Relaxed surfaces of MnFe2Si (Fm-3m)

Miller indices refer to the conventional cell with roughly a = 5.6 Å. A slab's termination, or an adsorbate's site, needn't be the most stable one. Unless it was free, the lattice is the bulk crystal's, which may come from another functional.

A (110) slab (24 Fe, 12 Mn and 12 Si atoms), relaxed in r2SCAN:
48
Lattice="6.8091 0 0 2.2697 6.4541 0 0 0 24.1081" pbc="T T F"
Fe 1.219 0.821 7.013
Fe 3.32 2.406 7.013
Fe 5.759 4.048 7.013
Fe 7.859 5.633 7.013
Mn 5.674 1.614 7.071
Mn 3.405 4.841 7.071
Si 3.405 0 7.191
Si 1.135 3.227 7.191
Si 0 0 9.091
Fe 4.548 0.781 9.101
Mn 2.27 1.614 9.106
Fe 6.801 2.446 9.101
Si 4.539 3.227 9.091
Fe 2.278 4.008 9.101
Mn 6.809 4.841 9.106
Fe 4.531 5.673 9.101
Si 3.405 0 11.076
Fe 1.134 0.774 11.071
Mn 5.674 1.614 11.077
Fe 3.406 2.453 11.071
Si 1.135 3.227 11.076
Fe 5.673 4.001 11.071
Mn 3.405 4.841 11.077
Fe 7.945 5.68 11.071
Si 0 0 13.032
Fe 4.538 0.774 13.037
Mn 2.27 1.614 13.031
Fe 6.81 2.453 13.037
Si 4.539 3.227 13.032
Fe 2.269 4.001 13.037
Mn 6.809 4.841 13.031
Fe 4.54 5.68 13.037
Si 3.405 0 15.017
Fe 1.143 0.781 15.007
Mn 5.674 1.614 15.002
Fe 3.396 2.446 15.007
Si 1.135 3.227 15.017
Fe 5.683 4.008 15.007
Mn 3.405 4.841 15.002
Fe 7.936 5.673 15.007
Si 0 0 16.917
Si 4.539 3.227 16.917
Mn 2.27 1.614 17.037
Mn 6.809 4.841 17.037
Fe 4.624 0.821 17.095
Fe 6.725 2.406 17.095
Fe 2.354 4.048 17.095
Fe 4.455 5.633 17.095

A (331) slab (32 Fe, 16 Mn and 16 Si atoms, net moment 1.7 μB), relaxed in r2SCAN:
64
Lattice="3.9312 0 0 0 17.1876 0 0 0 24.5076" pbc="T T F"
Mn 0 2.919 7.067
Fe 1.966 1.321 7.306
Fe 0 9.913 7.531
Si 0 0.075 7.797
Si 1.966 8.472 7.798
Fe 1.966 15.895 7.975
Fe 0 7.216 8.093
Mn 1.966 5.738 8.21
Mn 0 14.423 8.332
Fe 1.966 13.016 8.563
Fe 0 4.486 8.78
Si 1.966 3.183 9.039
Si 0 11.801 9.125
Fe 1.966 10.43 9.243
Fe 0 1.887 9.39
Mn 1.966 0.486 9.623
Mn 0 8.996 9.719
Fe 0 16.25 9.936
Fe 1.966 7.583 9.994
Si 1.966 14.925 10.313
Si 0 6.317 10.413
Fe 1.966 5.001 10.696
Fe 0 13.61 10.658
Mn 1.966 12.215 10.931
Mn 0 3.644 11.03
Fe 1.966 2.281 11.269
Fe 0 10.826 11.302
Si 0 0.929 11.586
Si 1.966 9.498 11.626
Fe 1.966 16.8 11.883
Fe 0 8.179 11.986
Mn 0 15.425 12.22
Mn 1.966 6.785 12.288
Fe 1.966 14.032 12.522
Fe 0 5.41 12.625
Si 1.966 4.094 12.921
Si 0 12.712 12.882
Fe 0 2.742 13.239
Fe 1.966 11.385 13.206
Mn 1.966 1.379 13.478
Mn 0 9.995 13.577
Fe 0 0.022 13.812
Fe 1.966 8.601 13.85
Si 1.966 15.894 14.095
Si 0 7.286 14.195
Fe 0 14.627 14.513
Fe 1.966 5.96 14.572
Mn 1.966 13.214 14.789
Mn 0 4.536 14.884
Fe 1.966 3.136 15.118
Fe 0 11.781 15.265
Si 1.966 10.41 15.382
Si 0 1.84 15.468
Fe 1.966 0.537 15.727
Fe 0 9.195 15.945
Mn 1.966 7.787 16.176
Mn 0 16.472 16.298
Fe 1.966 14.994 16.415
Fe 0 6.316 16.533
Si 1.966 4.948 16.711
Si 0 13.738 16.709
Fe 1.966 12.298 16.977
Fe 0 3.702 17.202
Mn 1.966 2.104 17.44

A (111) slab (8 Fe, 4 Mn and 4 Si atoms, net moment 1.3 μB), relaxed in r2SCAN with the first 6 atoms held:
16
Lattice="3.9312 0 0 -1.9656 3.4046 0 0 0 26.3507" pbc="T T F"
Si 1.966 1.135 11.143
Fe 0 2.27 11.919
Mn 0 0 12.757
Fe 1.966 1.135 13.594
Si 0 2.27 14.37
Fe 0 0 15.146
Fe 0 2.27 7.251
Si 0 0 7.967
Fe 1.966 1.135 8.553
Mn 0 2.27 9.56
Fe 0 0 10.352
Mn 1.966 1.135 16.002
Fe 0 2.27 16.941
Si 0 0 17.6
Fe 1.966 1.135 18.339
Mn 0 2.27 19.507

A (100) slab (16 Fe, 8 Mn and 8 Si atoms), relaxed in r2SCAN with the first 16 atoms held:
32
Lattice="3.9312 0 0 0 7.8906 0 0 0 24.0444" pbc="T T F"
Si 1.966 1.959 9.925
Mn 0 3.931 9.925
Si 1.966 5.904 9.925
Mn 0 7.877 9.925
Fe 0 1.977 11.299
Fe 1.966 3.899 11.335
Fe 0 5.922 11.299
Fe 1.966 7.844 11.335
Mn 1.966 1.945 12.71
Si 0 3.917 12.71
Mn 1.966 5.89 12.71
Si 0 7.863 12.71
Fe 0 1.912 14.12
Fe 1.966 3.935 14.084
Fe 0 5.858 14.12
Fe 1.966 7.881 14.084
Mn 1.966 2.039 6.97
Mn 1.966 5.984 6.97
Si 0 3.933 7.288
Si 0 7.878 7.288
Fe 1.966 0.037 8.486
Fe 0 1.94 8.522
Fe 1.966 3.982 8.486
Fe 0 5.885 8.522
Si 1.966 1.992 15.46
Mn 0 3.849 15.549
Si 1.966 5.938 15.46
Mn 0 7.794 15.549
Fe 1.966 0.191 17.11
Fe 0 1.856 17.07
Fe 1.966 4.136 17.11
Fe 0 5.801 17.07
